Relaxed structures from a DFT study of RhF5 (P21/c)

They can include metastable forms and reference structures, such as a clean host or a free molecule. Learned potentials proposed many of the starting structures, and made any amorphous part.

A crystal (RhF5), relaxed in rev-vdW-DF2:
{"group": "P2_1/c", "cell": {"a": 5.323, "b": 9.784, "c": 12.082, "beta": 100.7}, "sites": [["F", "4e", 0.023, 0.576, 0.2449], ["F", "4e", 0.0984, 0.6702, 0.6422], ["F", "4e", 0.1071, 0.1651, 0.6501], ["F", "4e", 0.1855, 0.0947, 0.0495], ["F", "4e", 0.203, 0.5839, 0.0516], ["F", "4e", 0.2795, 0.1701, 0.4553], ["F", "4e", 0.2849, 0.6788, 0.4529], ["F", "4e", 0.4025, 0.0802, 0.8442], ["F", "4e", 0.4101, 0.5757, 0.8447], ["F", "4e", 0.5, 0.1546, 0.2474], ["Rh", "4e", 0.0011, 0.7479, 0.5015], ["Rh", "4e", 0.3122, 0.5008, 0.2047]]}

A crystal (RhF5, net moment 16 μB), relaxed in rev-vdW-DF2:
{"group": "P2_1/c", "cell": {"a": 5.507, "b": 9.846, "c": 12.277, "beta": 100.69}, "sites": [["F", "4e", 0.0182, 0.5655, 0.2397], ["F", "4e", 0.0936, 0.6695, 0.6427], ["F", "4e", 0.1071, 0.1708, 0.6477], ["F", "4e", 0.1858, 0.0945, 0.0447], ["F", "4e", 0.1957, 0.5847, 0.0515], ["F", "4e", 0.2695, 0.6805, 0.4554], ["F", "4e", 0.2702, 0.1694, 0.4545], ["F", "4e", 0.3954, 0.0877, 0.8369], ["F", "4e", 0.4362, 0.5746, 0.8522], ["F", "4e", 0.4794, 0.6503, 0.2536], ["Rh", "4e", 0.0026, 0.2467, 0.9956], ["Rh", "4e", 0.3015, 0.0027, 0.7016]]}
